Relaxed surfaces of Pd5Cu2Si (Pbam)

Miller indices refer to the conventional cell with roughly a = 5.3 Å, b = 10.2 Å, c = 4.0 Å. A slab's termination, or an adsorbate's site, needn't be the most stable one. Unless it was free, the lattice is the bulk crystal's, which may come from another functional.

A (201) slab (16 Cu, 40 Pd and 8 Si atoms), relaxed in RPBE:
64
Lattice="9.9187 0 0 0 10.3259 0 0 0 22.0069" pbc="T T F"
Cu 3.624 6.684 7.215
Pd 6.081 7.481 7.165
Pd 1.122 8.008 7.165
Cu 8.583 8.805 7.215
Pd 8.624 6.146 7.349
Pd 3.665 9.343 7.349
Pd 1.529 5.184 7.746
Pd 6.489 10.305 7.746
Pd 9.155 0.979 7.898
Pd 1.754 2.337 7.938
Pd 6.713 2.826 7.938
Pd 4.196 4.184 7.898
Si 6.479 5.195 7.887
Si 1.519 10.294 7.887
Cu 4.279 1.515 8.023
Cu 9.238 3.648 8.023
Pd 2.632 7.595 9.43
Pd 7.592 7.894 9.43
Cu 0.173 6.597 9.468
Cu 5.133 8.892 9.468
Pd 5.135 6.279 9.59
Pd 0.175 9.21 9.59
Si 2.856 5.206 9.775
Si 7.815 10.282 9.775
Pd 2.951 0.04 9.923
Pd 7.91 5.123 9.923
Cu 0.73 1.439 10.209
Cu 5.69 3.724 10.209
Pd 5.596 1.089 10.268
Pd 8.18 2.285 10.253
Pd 3.221 2.878 10.253
Pd 0.636 4.074 10.268
Pd 1.728 6.252 11.739
Pd 6.688 9.237 11.739
Cu 6.594 6.602 11.798
Pd 9.062 7.448 11.754
Pd 4.103 8.041 11.754
Cu 1.634 8.887 11.798
Pd 4.373 5.203 12.084
Pd 9.333 10.286 12.084
Si 4.468 0.043 12.232
Si 9.428 5.119 12.232
Pd 2.189 1.116 12.417
Pd 7.149 4.047 12.417
Cu 7.151 1.434 12.539
Cu 2.191 3.729 12.539
Pd 4.692 2.432 12.577
Pd 9.651 2.731 12.577
Cu 3.045 6.678 13.984
Cu 8.004 8.811 13.984
Si 0.845 0.032 14.12
Si 5.805 5.131 14.12
Pd 8.088 6.142 14.109
Pd 5.57 7.5 14.069
Pd 0.611 7.989 14.069
Pd 3.128 9.347 14.109
Pd 5.795 0.021 14.261
Pd 0.835 5.142 14.261
Pd 8.619 0.983 14.658
Pd 3.659 4.18 14.658
Cu 3.7 1.521 14.792
Pd 1.242 2.318 14.842
Pd 6.202 2.845 14.842
Cu 8.659 3.642 14.792

A (201) slab with H added as an adsorbate (16 Cu, 1 H, 40 Pd and 8 Si atoms), relaxed in RPBE with the first 32 atoms held:
65
Lattice="9.9187 0 0 0 10.3259 0 0 0 22.0069" pbc="T T F"
Pd 6.081 7.481 5.915
Pd 1.122 8.008 5.915
Cu 3.624 6.684 5.965
Cu 8.583 8.805 5.965
Pd 8.624 6.146 6.099
Pd 3.665 9.343 6.099
Pd 1.529 5.184 6.496
Pd 6.489 10.305 6.496
Pd 9.155 0.979 6.648
Pd 4.196 4.184 6.648
Si 6.479 5.195 6.637
Si 1.519 10.294 6.637
Pd 1.754 2.337 6.688
Pd 6.713 2.826 6.688
Cu 4.279 1.515 6.773
Cu 9.238 3.648 6.773
Cu 0.173 6.597 8.218
Pd 2.632 7.595 8.18
Pd 7.592 7.894 8.18
Cu 5.133 8.892 8.218
Pd 5.135 6.279 8.34
Pd 0.175 9.21 8.34
Si 2.856 5.206 8.525
Si 7.815 10.282 8.525
Pd 2.951 0.04 8.673
Pd 7.91 5.123 8.673
Pd 5.596 1.089 9.018
Cu 0.73 1.439 8.959
Pd 8.18 2.285 9.003
Pd 3.221 2.878 9.003
Cu 5.69 3.724 8.959
Pd 0.636 4.074 9.018
Pd 1.714 6.254 10.482
Cu 6.584 6.599 10.544
Pd 9.053 7.454 10.501
Pd 4.09 8.038 10.496
Cu 1.627 8.892 10.54
Pd 6.668 9.235 10.489
Pd 4.362 5.199 10.83
Pd 9.325 10.285 10.841
Si 4.455 0.046 10.983
Si 9.41 5.122 10.975
Pd 2.178 1.122 11.167
Pd 7.134 4.049 11.176
Cu 7.136 1.426 11.26
Pd 4.679 2.433 11.33
Pd 9.64 2.733 11.324
Cu 2.18 3.735 11.292
Cu 3.021 6.689 12.723
Cu 7.994 8.814 12.729
Pd 8.064 6.156 12.846
Pd 5.544 7.518 12.805
Pd 0.598 8.012 12.812
Pd 3.121 9.356 12.842
Si 0.824 0.057 12.878
Si 5.792 5.144 12.87
Pd 0.816 5.152 13.002
Pd 5.808 0.035 13.057
Pd 8.548 1.007 13.425
Pd 3.65 4.197 13.404
Cu 3.677 1.528 13.545
Cu 8.643 3.663 13.546
Pd 1.22 2.324 13.589
Pd 6.19 2.829 13.63
H 6.846 1.145 14.167

A (201) slab with H added as an adsorbate (16 Cu, 1 H, 40 Pd and 8 Si atoms), relaxed in RPBE with the first 32 atoms held:
65
Lattice="9.9187 0 0 0 10.3259 0 0 0 22.0069" pbc="T T F"
Pd 6.081 7.481 5.915
Pd 1.122 8.008 5.915
Cu 3.624 6.684 5.965
Cu 8.583 8.805 5.965
Pd 8.624 6.146 6.099
Pd 3.665 9.343 6.099
Pd 1.529 5.184 6.496
Pd 6.489 10.305 6.496
Pd 9.155 0.979 6.648
Pd 4.196 4.184 6.648
Si 6.479 5.195 6.637
Si 1.519 10.294 6.637
Pd 1.754 2.337 6.688
Pd 6.713 2.826 6.688
Cu 4.279 1.515 6.773
Cu 9.238 3.648 6.773
Cu 0.173 6.597 8.218
Pd 2.632 7.595 8.18
Pd 7.592 7.894 8.18
Cu 5.133 8.892 8.218
Pd 5.135 6.279 8.34
Pd 0.175 9.21 8.34
Si 2.856 5.206 8.525
Si 7.815 10.282 8.525
Pd 2.951 0.04 8.673
Pd 7.91 5.123 8.673
Pd 5.596 1.089 9.018
Cu 0.73 1.439 8.959
Pd 8.18 2.285 9.003
Pd 3.221 2.878 9.003
Cu 5.69 3.724 8.959
Pd 0.636 4.074 9.018
Pd 1.715 6.26 10.481
Cu 6.583 6.603 10.548
Pd 9.049 7.458 10.501
Pd 4.095 8.034 10.498
Cu 1.624 8.894 10.548
Pd 6.675 9.24 10.485
Pd 4.363 5.204 10.844
Pd 9.321 10.296 10.829
Si 4.445 0.038 10.976
Si 9.398 5.126 10.964
Pd 2.168 1.117 11.176
Pd 7.13 4.047 11.171
Cu 7.139 1.434 11.296
Pd 4.677 2.42 11.328
Pd 9.639 2.736 11.338
Cu 2.173 3.739 11.259
Cu 3.028 6.663 12.728
Cu 7.983 8.813 12.726
Pd 5.544 7.503 12.822
Pd 0.591 7.981 12.819
Si 0.833 0.022 12.869
Si 5.775 5.127 12.882
Pd 8.056 6.145 12.855
Pd 3.109 9.335 12.85
Pd 5.77 0.025 13.008
Pd 0.804 5.143 12.988
Pd 8.621 0.986 13.408
Pd 3.598 4.155 13.405
Cu 3.694 1.506 13.612
Pd 1.218 2.343 13.646
Pd 6.194 2.85 13.592
Cu 8.642 3.649 13.554
H 2.798 2.827 14.407

A (201) slab with H added as an adsorbate (16 Cu, 1 H, 40 Pd and 8 Si atoms), relaxed in RPBE with the first 32 atoms held:
65
Lattice="9.9187 0 0 0 10.3259 0 0 0 22.0069" pbc="T T F"
Pd 6.081 7.481 5.915
Pd 1.122 8.008 5.915
Cu 3.624 6.684 5.965
Cu 8.583 8.805 5.965
Pd 8.624 6.146 6.099
Pd 3.665 9.343 6.099
Pd 1.529 5.184 6.496
Pd 6.489 10.305 6.496
Pd 9.155 0.979 6.648
Pd 4.196 4.184 6.648
Si 6.479 5.195 6.637
Si 1.519 10.294 6.637
Pd 1.754 2.337 6.688
Pd 6.713 2.826 6.688
Cu 4.279 1.515 6.773
Cu 9.238 3.648 6.773
Cu 0.173 6.597 8.218
Pd 2.632 7.595 8.18
Pd 7.592 7.894 8.18
Cu 5.133 8.892 8.218
Pd 5.135 6.279 8.34
Pd 0.175 9.21 8.34
Si 2.856 5.206 8.525
Si 7.815 10.282 8.525
Pd 2.951 0.04 8.673
Pd 7.91 5.123 8.673
Pd 5.596 1.089 9.018
Cu 0.73 1.439 8.959
Pd 8.18 2.285 9.003
Pd 3.221 2.878 9.003
Cu 5.69 3.724 8.959
Pd 0.636 4.074 9.018
Pd 1.706 6.256 10.484
Pd 9.042 7.455 10.503
Pd 4.096 8.034 10.498
Cu 1.624 8.892 10.544
Pd 6.672 9.242 10.485
Cu 6.569 6.6 10.565
Pd 4.349 5.193 10.821
Pd 9.315 10.29 10.831
Si 4.433 0.046 10.946
Si 9.395 5.123 10.962
Pd 2.159 1.107 11.18
Pd 7.122 4.04 11.167
Cu 7.129 1.431 11.291
Pd 4.673 2.418 11.335
Pd 9.629 2.737 11.328
Cu 2.172 3.726 11.293
Cu 3.01 6.664 12.723
Cu 7.976 8.823 12.729
Pd 8.043 6.147 12.845
Pd 0.58 8.01 12.809
Si 0.802 0.049 12.889
Si 5.772 5.119 12.864
Pd 5.526 7.507 12.872
Pd 3.122 9.34 12.875
Pd 5.755 0.03 13.023
Pd 0.795 5.151 12.996
Pd 8.577 0.997 13.416
Pd 3.63 4.178 13.414
Cu 8.629 3.651 13.546
Cu 3.658 1.53 13.558
Pd 1.204 2.331 13.607
Pd 6.174 2.847 13.604
H 4.738 8.995 13.726

A (201) slab with S added as an adsorbate (16 Cu, 40 Pd, 1 S and 8 Si atoms), relaxed in RPBE with the first 32 atoms held:
65
Lattice="9.9187 0 0 0 10.3259 0 0 0 22.0069" pbc="T T F"
Pd 6.081 7.481 5.915
Pd 1.122 8.008 5.915
Cu 3.624 6.684 5.965
Cu 8.583 8.805 5.965
Pd 8.624 6.146 6.099
Pd 3.665 9.343 6.099
Pd 1.529 5.184 6.496
Pd 6.489 10.305 6.496
Pd 9.155 0.979 6.648
Pd 4.196 4.184 6.648
Si 6.479 5.195 6.637
Si 1.519 10.294 6.637
Pd 1.754 2.337 6.688
Pd 6.713 2.826 6.688
Cu 4.279 1.515 6.773
Cu 9.238 3.648 6.773
Cu 0.173 6.597 8.218
Pd 2.632 7.595 8.18
Pd 7.592 7.894 8.18
Cu 5.133 8.892 8.218
Pd 5.135 6.279 8.34
Pd 0.175 9.21 8.34
Si 2.856 5.206 8.525
Si 7.815 10.282 8.525
Pd 2.951 0.04 8.673
Pd 7.91 5.123 8.673
Pd 5.596 1.089 9.018
Cu 0.73 1.439 8.959
Pd 8.18 2.285 9.003
Pd 3.221 2.878 9.003
Cu 5.69 3.724 8.959
Pd 0.636 4.074 9.018
Pd 1.713 6.256 10.483
Cu 6.576 6.598 10.544
Pd 9.044 7.439 10.495
Pd 4.085 8.036 10.493
Cu 1.625 8.899 10.54
Pd 6.655 9.235 10.503
Pd 4.354 5.19 10.817
Pd 9.311 10.279 10.824
Si 4.472 0.042 11.002
Si 9.417 5.114 10.983
Pd 2.184 1.123 11.171
Pd 7.139 4.052 11.178
Cu 7.136 1.425 11.295
Pd 4.69 2.426 11.35
Pd 9.641 2.721 11.314
Cu 2.182 3.731 11.296
Cu 3.035 6.667 12.721
Cu 8.001 8.79 12.72
Pd 5.548 7.498 12.806
Pd 0.592 8.004 12.801
Pd 3.109 9.329 12.833
Si 0.831 0.052 12.86
Si 5.766 5.146 12.854
Pd 8.071 6.135 12.856
Pd 0.829 5.161 13.007
Pd 5.824 10.311 13.071
Pd 8.613 0.958 13.421
Pd 3.638 4.198 13.422
Cu 8.682 3.649 13.534
Cu 3.607 1.499 13.612
Pd 1.198 2.347 13.584
Pd 6.249 2.906 13.652
S 5.286 1.256 15

A (201) slab with S added as an adsorbate (16 Cu, 40 Pd, 1 S and 8 Si atoms), relaxed in RPBE with the first 32 atoms held:
65
Lattice="9.9187 0 0 0 10.3259 0 0 0 22.0069" pbc="T T F"
Pd 6.081 7.481 5.915
Pd 1.122 8.008 5.915
Cu 3.624 6.684 5.965
Cu 8.583 8.805 5.965
Pd 8.624 6.146 6.099
Pd 3.665 9.343 6.099
Pd 1.529 5.184 6.496
Pd 6.489 10.305 6.496
Pd 9.155 0.979 6.648
Pd 4.196 4.184 6.648
Si 6.479 5.195 6.637
Si 1.519 10.294 6.637
Pd 1.754 2.337 6.688
Pd 6.713 2.826 6.688
Cu 4.279 1.515 6.773
Cu 9.238 3.648 6.773
Cu 0.173 6.597 8.218
Pd 2.632 7.595 8.18
Pd 7.592 7.894 8.18
Cu 5.133 8.892 8.218
Pd 5.135 6.279 8.34
Pd 0.175 9.21 8.34
Si 2.856 5.206 8.525
Si 7.815 10.282 8.525
Pd 2.951 0.04 8.673
Pd 7.91 5.123 8.673
Pd 5.596 1.089 9.018
Cu 0.73 1.439 8.959
Pd 8.18 2.285 9.003
Pd 3.221 2.878 9.003
Cu 5.69 3.724 8.959
Pd 0.636 4.074 9.018
Pd 1.719 6.242 10.482
Cu 6.598 6.607 10.528
Pd 9.069 7.491 10.51
Pd 4.08 8.054 10.496
Pd 6.666 9.243 10.486
Cu 1.605 8.886 10.555
Pd 4.374 5.221 10.83
Pd 9.326 10.309 10.844
Si 9.367 5.15 10.915
Si 4.434 0.054 10.981
Pd 2.177 1.139 11.158
Pd 7.124 4.046 11.169
Cu 7.137 1.44 11.287
Pd 4.684 2.447 11.325
Cu 2.202 3.736 11.292
Pd 9.652 2.788 11.361
Cu 3.106 6.705 12.741
Cu 7.95 8.855 12.726
Pd 8.054 6.152 12.835
Pd 5.585 7.523 12.779
Si 0.805 0.127 12.868
Si 5.789 5.142 12.864
Pd 0.515 8.098 12.927
Pd 3.075 9.388 12.857
Pd 5.759 0.045 13.004
Pd 0.779 5.101 13.024
Pd 8.561 1.016 13.425
Pd 3.648 4.195 13.442
Cu 3.675 1.549 13.538
Pd 1.22 2.335 13.635
Pd 6.157 2.862 13.607
Cu 8.592 3.655 13.567
S 1.707 6.736 14.431
